Relaxed structures: P63/mmc GaSe(0001) on I-42d CuAlS2(101)

8 cells of GaSe(0001) on 3 of CuAlS2(101), with [1-100] along [11-1]; the film is strained by −1.3% and −4.0% in the plane and +1.6% along its normal. The learned potential PET-MAD placed the film on the substrate, for up to three pairs of terminations. DFT then relaxed up to 6 Å on each side of the interface, with the rest of the substrate held and the rest of the film rigid, and the same atoms of each slab alone.

The interface (24 Al, 24 Cu, 48 Ga, 48 S and 48 Se atoms), relaxed in r2SCAN+rVV10:
192
Lattice="-2.6386 5.8518 0 -13.193 -5.8518 0 0 0 56" pbc="T T F"
S -11.865 -4.226 7.054
S -9.227 1.626 7.054
S -3.95 1.626 7.054
S -11.886 -0.674 7.986
S -6.609 -0.674 7.986
S -3.97 5.178 7.986
Al -10.968 -2.648 8.212
Al -8.329 3.203 8.212
Al -3.052 3.203 8.212
Al -13.182 -4.879 8.691
Al -10.543 0.973 8.691
Al -5.266 0.973 8.691
S -14.42 -3.061 9.395
S -9.143 -3.061 9.395
S -6.504 2.791 9.395
Cu -13.037 -1.278 9.854
Cu -7.759 -1.278 9.854
Cu -5.121 4.574 9.854
S -14.541 0.417 10.508
S -9.264 0.417 10.508
S -3.987 0.417 10.508
Cu -10.596 -3.644 11.058
Cu -7.958 2.208 11.058
Cu -2.68 2.208 11.058
S -11.861 -1.848 11.735
S -6.584 -1.848 11.735
S -3.945 4.004 11.735
Al -10.554 -0.097 12.282
Al -5.277 -0.097 12.282
Al -2.639 5.755 12.282
S -11.839 1.663 12.871
S -6.562 1.664 12.871
S -1.285 1.664 12.871
Al -13.193 -2.428 13.46
Al -7.916 -2.428 13.46
Al -5.277 3.424 13.46
S -14.512 -0.683 14.018
S -9.235 -0.683 14.018
S -3.958 -0.683 14.018
Cu -13.193 1.093 14.637
Cu -7.916 1.093 14.637
Cu -2.639 1.093 14.637
S -11.908 -2.999 15.226
S -9.27 2.853 15.226
S -3.993 2.853 15.226
Cu -10.554 -1.238 15.815
Cu -5.277 -1.238 15.815
Cu -2.639 4.614 15.815
S -11.874 0.538 16.435
S -6.596 0.538 16.435
S -1.319 0.538 16.435
Al -13.193 -3.569 16.992
Al -10.554 2.283 16.992
Al -5.277 2.283 16.992
S -14.477 -1.809 17.581
S -9.2 -1.809 17.581
S -6.562 4.043 17.581
Al -13.193 -0.048 18.17
Al -7.916 -0.048 18.17
Al -2.639 -0.048 18.17
S -11.874 -4.156 18.728
S -9.235 1.696 18.728
S -3.958 1.696 18.728
Cu -10.554 -2.38 19.348
Cu -7.916 3.472 19.348
Cu -2.639 3.472 19.348
S -11.9 -0.617 19.932
S -6.621 -0.617 19.928
S -3.979 5.239 19.93
Cu -13.188 -4.705 20.542
Cu -10.556 1.144 20.533
Cu -5.276 1.14 20.531
S -14.507 -2.923 21.136
S -9.232 -2.927 21.133
S -6.59 2.919 21.13
Al -13.177 -1.198 21.702
Al -7.899 -1.203 21.694
Al -5.259 4.646 21.692
S -14.424 0.604 22.271
S -9.159 0.592 22.26
S -3.871 0.596 22.253
Al -7.828 2.319 22.947
Al -10.465 -3.51 22.959
Al -2.552 2.327 22.952
S -11.772 -1.679 23.431
S -6.471 -1.683 23.404
S -3.858 4.159 23.422
Cu -10.825 0.426 23.707
Cu -5.537 0.421 23.689
Cu -0.268 0.412 23.698
Cu -7.954 -2.817 24.438
Cu -5.354 3.01 24.439
Cu -13.248 -2.834 24.471
S -9.551 -4.13 24.875
S -6.939 1.665 24.863
S -1.654 1.681 24.863
Se -13.144 -3.24 27.847
Se -9.867 -1.78 27.825
Se -6.563 -0.338 27.834
Se -9.542 1.872 27.814
Se -2.936 4.792 27.811
Se -12.847 0.384 27.883
Se -3.297 1.139 27.859
Se -6.228 3.363 27.865
Ga -7.776 -2.054 29.036
Ga -10.733 0.144 29.044
Ga -1.18 0.87 29.019
Ga -7.446 1.606 29.019
Ga -11.058 -3.506 29.05
Ga -14.057 -1.329 29.062
Ga -4.489 -0.578 29.073
Ga -4.138 3.085 29.055
Ga -11.07 -3.509 31.475
Ga -7.775 -2.051 31.468
Ga -14.047 -1.323 31.481
Ga -4.48 -0.587 31.486
Ga -10.739 0.147 31.472
Ga -1.177 0.876 31.461
Ga -7.446 1.608 31.459
Ga -4.144 3.074 31.477
Se -13.165 -3.25 32.675
Se -9.867 -1.787 32.675
Se -6.569 -0.324 32.675
Se -12.835 0.408 32.675
Se -3.271 1.139 32.675
Se -9.537 1.871 32.675
Se -6.239 3.334 32.675
Se -2.941 4.797 32.675
Se -11.079 -3.525 35.973
Se -7.78 -2.062 35.973
Se -14.047 -1.33 35.973
Se -4.482 -0.599 35.973
Se -10.749 0.133 35.973
Se -1.184 0.864 35.973
Se -7.45 1.596 35.973
Se -4.152 3.059 35.973
Ga -13.171 -3.262 37.177
Ga -9.872 -1.799 37.177
Ga -6.574 -0.336 37.177
Ga -12.841 0.395 37.177
Ga -3.276 1.126 37.177
Ga -9.542 1.858 37.177
Ga -6.244 3.321 37.177
Ga -2.946 4.784 37.177
Ga -13.172 -3.26 39.607
Ga -9.874 -1.797 39.607
Ga -6.576 -0.334 39.607
Ga -12.843 0.398 39.607
Ga -3.278 1.129 39.607
Ga -9.544 1.861 39.607
Ga -6.246 3.324 39.607
Ga -2.948 4.787 39.607
Se -11.079 -3.521 40.811
Se -7.781 -2.058 40.811
Se -14.048 -1.326 40.811
Se -4.483 -0.595 40.811
Se -10.75 0.137 40.811
Se -1.185 0.868 40.811
Se -7.452 1.599 40.811
Se -4.153 3.063 40.811
Se -13.17 -3.254 44.115
Se -9.872 -1.791 44.115
Se -6.574 -0.328 44.115
Se -12.84 0.404 44.115
Se -3.275 1.135 44.115
Se -9.542 1.866 44.115
Se -6.244 3.329 44.115
Se -2.946 4.792 44.115
Ga -11.076 -3.517 45.316
Ga -7.778 -2.054 45.316
Ga -14.045 -1.322 45.316
Ga -4.48 -0.591 45.316
Ga -10.747 0.141 45.316
Ga -1.182 0.872 45.316
Ga -7.448 1.604 45.316
Ga -4.15 3.067 45.316
Ga -11.077 -3.518 47.75
Ga -7.779 -2.055 47.75
Ga -14.046 -1.323 47.75
Ga -4.481 -0.592 47.75
Ga -10.748 0.14 47.75
Ga -1.183 0.871 47.75
Ga -7.449 1.603 47.75
Ga -4.151 3.066 47.75
Se -13.169 -3.255 48.955
Se -9.871 -1.792 48.955
Se -6.573 -0.329 48.955
Se -12.839 0.403 48.955
Se -3.274 1.134 48.955
Se -9.541 1.866 48.955
Se -6.243 3.329 48.955
Se -2.945 4.792 48.955

The strained slab of P63/mmc GaSe(0001) alone (48 Ga and 48 Se atoms), relaxed in r2SCAN+rVV10:
96
Lattice="-2.6386 5.8518 0 -13.193 -5.8518 0 0 0 34.56" pbc="T T F"
Se -13.165 -3.252 6.72
Se -9.867 -1.789 6.721
Se -6.567 -0.325 6.721
Se -12.835 0.405 6.72
Se -3.268 1.138 6.719
Se -9.537 1.871 6.722
Se -6.237 3.332 6.721
Se -2.94 4.794 6.72
Ga -11.074 -3.515 7.926
Ga -7.775 -2.049 7.927
Ga -14.041 -1.321 7.926
Ga -4.475 -0.588 7.926
Ga -10.745 0.144 7.926
Ga -1.177 0.874 7.927
Ga -7.444 1.608 7.927
Ga -4.145 3.069 7.926
Ga -11.073 -3.514 10.36
Ga -7.774 -2.05 10.36
Ga -14.04 -1.319 10.36
Ga -4.476 -0.588 10.361
Ga -10.743 0.144 10.36
Ga -1.178 0.876 10.36
Ga -7.445 1.607 10.361
Ga -4.147 3.069 10.36
Se -13.166 -3.251 11.561
Se -9.867 -1.788 11.561
Se -6.569 -0.325 11.561
Se -12.836 0.406 11.561
Se -3.271 1.138 11.561
Se -9.538 1.869 11.561
Se -6.24 3.332 11.561
Se -2.941 4.795 11.561
Se -11.079 -3.526 14.859
Se -7.781 -2.063 14.859
Se -14.047 -1.331 14.859
Se -4.482 -0.6 14.859
Se -10.749 0.131 14.859
Se -1.184 0.863 14.859
Se -7.451 1.595 14.859
Se -4.153 3.058 14.859
Ga -13.171 -3.264 16.063
Ga -9.873 -1.801 16.063
Ga -6.574 -0.338 16.063
Ga -12.841 0.394 16.063
Ga -3.276 1.125 16.063
Ga -9.543 1.857 16.063
Ga -6.245 3.32 16.063
Ga -2.946 4.783 16.063
Ga -13.173 -3.261 18.493
Ga -9.875 -1.798 18.493
Ga -6.576 -0.335 18.493
Ga -12.843 0.397 18.493
Ga -3.278 1.128 18.493
Ga -9.545 1.859 18.493
Ga -6.247 3.323 18.493
Ga -2.948 4.785 18.493
Se -11.08 -3.522 19.697
Se -7.782 -2.059 19.697
Se -14.049 -1.328 19.697
Se -4.484 -0.596 19.697
Se -10.75 0.135 19.697
Se -1.185 0.867 19.697
Se -7.452 1.598 19.697
Se -4.154 3.061 19.697
Se -13.171 -3.255 23.001
Se -9.872 -1.792 23.001
Se -6.574 -0.329 23.001
Se -12.841 0.402 23.001
Se -3.276 1.134 23.001
Se -9.543 1.865 23.001
Se -6.244 3.328 23.001
Se -2.946 4.791 23.001
Ga -11.077 -3.518 24.201
Ga -7.779 -2.055 24.201
Ga -14.045 -1.323 24.201
Ga -4.48 -0.592 24.201
Ga -10.747 0.14 24.201
Ga -1.182 0.871 24.201
Ga -7.449 1.603 24.201
Ga -4.151 3.066 24.201
Ga -11.078 -3.519 26.635
Ga -7.78 -2.056 26.635
Ga -14.046 -1.324 26.635
Ga -4.481 -0.593 26.635
Ga -10.748 0.139 26.635
Ga -1.183 0.87 26.635
Ga -7.45 1.602 26.635
Ga -4.152 3.065 26.635
Se -13.17 -3.256 27.841
Se -9.871 -1.793 27.841
Se -6.573 -0.33 27.841
Se -12.84 0.401 27.841
Se -3.275 1.133 27.841
Se -9.542 1.864 27.841
Se -6.243 3.327 27.841
Se -2.945 4.79 27.841

The interface (24 Al, 24 Cu, 48 Ga, 48 S and 48 Se atoms), relaxed in r2SCAN+rVV10:
192
Lattice="-2.6386 5.8518 0 -13.193 -5.8518 0 0 0 56" pbc="T T F"
S -14.845 -1.872 6.998
S -9.568 -1.872 6.998
S -4.291 -1.872 6.998
Cu -13.29 -3.168 7.607
Cu -8.013 -3.168 7.607
Cu -5.374 2.683 7.607
Cu -13.519 -0.597 8.236
Cu -8.242 -0.597 8.236
Cu -2.965 -0.597 8.236
S -11.763 -4.327 8.537
S -9.125 1.525 8.537
S -3.848 1.525 8.537
Al -10.469 -2.465 8.941
Al -7.831 3.387 8.941
Al -2.554 3.387 8.941
S -11.804 -0.74 9.654
S -6.527 -0.74 9.654
S -3.888 5.112 9.654
Al -13.202 -4.789 10.236
Al -10.564 1.062 10.236
Al -5.286 1.062 10.236
S -9.246 -3.051 10.793
S -6.608 2.801 10.793
S -1.331 2.801 10.793
Cu -13.194 -1.281 11.397
Cu -7.917 -1.281 11.397
Cu -5.279 4.571 11.397
S -14.547 0.474 11.992
S -9.27 0.474 11.992
S -3.993 0.474 11.992
Cu -10.554 -3.618 12.581
Cu -7.916 2.234 12.581
Cu -2.639 2.234 12.581
S -11.874 -1.842 13.201
S -6.596 -1.842 13.201
S -3.958 4.01 13.201
Al -10.554 -0.097 13.758
Al -5.277 -0.097 13.758
Al -2.639 5.755 13.758
S -11.839 1.663 14.347
S -6.562 1.664 14.347
S -1.285 1.664 14.347
Al -13.193 -2.428 14.936
Al -7.916 -2.428 14.936
Al -5.277 3.424 14.936
S -14.512 -0.683 15.494
S -9.235 -0.683 15.494
S -3.958 -0.683 15.494
Cu -13.193 1.093 16.114
Cu -7.916 1.093 16.114
Cu -2.639 1.093 16.114
S -11.908 -2.999 16.702
S -9.27 2.853 16.702
S -3.993 2.853 16.702
Cu -10.554 -1.238 17.291
Cu -5.277 -1.238 17.291
Cu -2.639 4.614 17.291
S -11.874 0.538 17.911
S -6.596 0.538 17.911
S -1.319 0.538 17.911
Al -13.193 -3.569 18.469
Al -10.554 2.283 18.469
Al -5.277 2.283 18.469
S -14.477 -1.809 19.058
S -9.2 -1.809 19.058
S -6.562 4.043 19.058
Al -13.18 -0.053 19.648
Al -2.625 -0.053 19.65
Al -7.9 -0.056 19.653
S -11.86 -4.158 20.201
S -9.218 1.693 20.201
S -3.944 1.695 20.203
Cu -10.554 -2.374 20.864
Cu -7.91 3.475 20.867
Cu -2.635 3.479 20.867
S -11.897 -0.591 21.415
S -6.615 -0.595 21.423
S -1.341 -0.589 21.418
Cu -13.067 -4.755 22.076
Cu -10.427 1.088 22.073
Cu -5.153 1.095 22.076
S -9.127 -2.952 22.549
S -14.398 -2.94 22.555
S -6.488 2.907 22.563
Al -13.169 -1.109 23.241
Al -7.889 -1.136 23.242
Al -2.611 -1.119 23.242
Al -10.934 -3.347 23.76
Al -8.292 2.477 23.771
Al -3.008 2.494 23.765
S -14.513 0.536 23.945
S -9.235 0.509 23.936
S -3.958 0.527 23.941
S -6.573 -1.781 24.882
S -11.82 -1.724 24.861
S -3.886 4.126 24.855
Se -12.202 -3.326 27.943
Se -8.913 -1.835 27.892
Se -15.156 -1.11 27.909
Se -5.598 -0.364 27.931
Se -11.878 0.362 27.902
Se -2.31 1.091 27.89
Se -8.573 1.818 27.904
Se -5.297 3.272 27.939
Ga -14.301 -3.045 29.119
Ga -10.996 -1.574 29.106
Ga -7.703 -0.115 29.109
Ga -13.956 0.604 29.134
Ga -4.393 1.352 29.128
Ga -10.673 2.087 29.102
Ga -7.383 3.543 29.131
Ga -4.066 5.008 29.098
Ga -14.298 -3.04 31.545
Ga -10.997 -1.573 31.538
Ga -7.7 -0.114 31.54
Ga -4.395 1.351 31.549
Ga -10.666 2.083 31.537
Ga -4.07 5.011 31.535
Ga -13.962 0.615 31.551
Ga -7.373 3.544 31.55
Se -12.203 -3.301 32.746
Se -8.904 -1.838 32.746
Se -15.171 -1.107 32.746
Se -5.606 -0.375 32.746
Se -11.873 0.356 32.746
Se -2.308 1.088 32.746
Se -8.574 1.819 32.746
Se -5.276 3.282 32.746
Se -14.289 -3.026 36.044
Se -10.991 -1.563 36.044
Se -7.693 -0.1 36.044
Se -13.959 0.631 36.044
Se -4.394 1.363 36.044
Se -10.661 2.094 36.044
Se -7.363 3.557 36.044
Se -4.065 5.02 36.044
Ga -12.197 -3.288 37.248
Ga -8.899 -1.825 37.248
Ga -15.166 -1.094 37.248
Ga -5.601 -0.362 37.248
Ga -11.867 0.369 37.248
Ga -2.303 1.101 37.248
Ga -8.569 1.832 37.248
Ga -5.271 3.295 37.248
Ga -12.195 -3.291 39.678
Ga -8.897 -1.828 39.678
Ga -15.164 -1.097 39.678
Ga -5.599 -0.365 39.678
Ga -11.866 0.366 39.678
Ga -2.301 1.098 39.678
Ga -8.567 1.829 39.678
Ga -5.269 3.292 39.678
Se -14.288 -3.03 40.882
Se -10.99 -1.567 40.882
Se -7.692 -0.104 40.882
Se -13.958 0.628 40.882
Se -4.394 1.359 40.882
Se -10.66 2.091 40.882
Se -7.362 3.554 40.882
Se -4.064 5.017 40.882
Se -12.198 -3.297 44.186
Se -8.899 -1.834 44.186
Se -15.166 -1.102 44.186
Se -5.601 -0.371 44.186
Se -11.868 0.361 44.186
Se -2.303 1.092 44.186
Se -8.57 1.824 44.186
Se -5.271 3.287 44.186
Ga -14.291 -3.034 45.386
Ga -10.993 -1.571 45.386
Ga -7.695 -0.108 45.386
Ga -13.962 0.623 45.386
Ga -4.397 1.355 45.386
Ga -10.663 2.086 45.386
Ga -7.365 3.549 45.386
Ga -4.067 5.012 45.386
Ga -14.29 -3.033 47.821
Ga -10.992 -1.57 47.821
Ga -7.694 -0.107 47.821
Ga -13.961 0.624 47.821
Ga -4.396 1.356 47.821
Ga -10.662 2.087 47.821
Ga -7.364 3.55 47.821
Ga -4.066 5.013 47.821
Se -12.199 -3.296 49.026
Se -8.9 -1.833 49.026
Se -15.167 -1.102 49.026
Se -5.602 -0.37 49.026
Se -11.869 0.361 49.026
Se -2.304 1.093 49.026
Se -8.57 1.824 49.026
Se -5.272 3.287 49.026
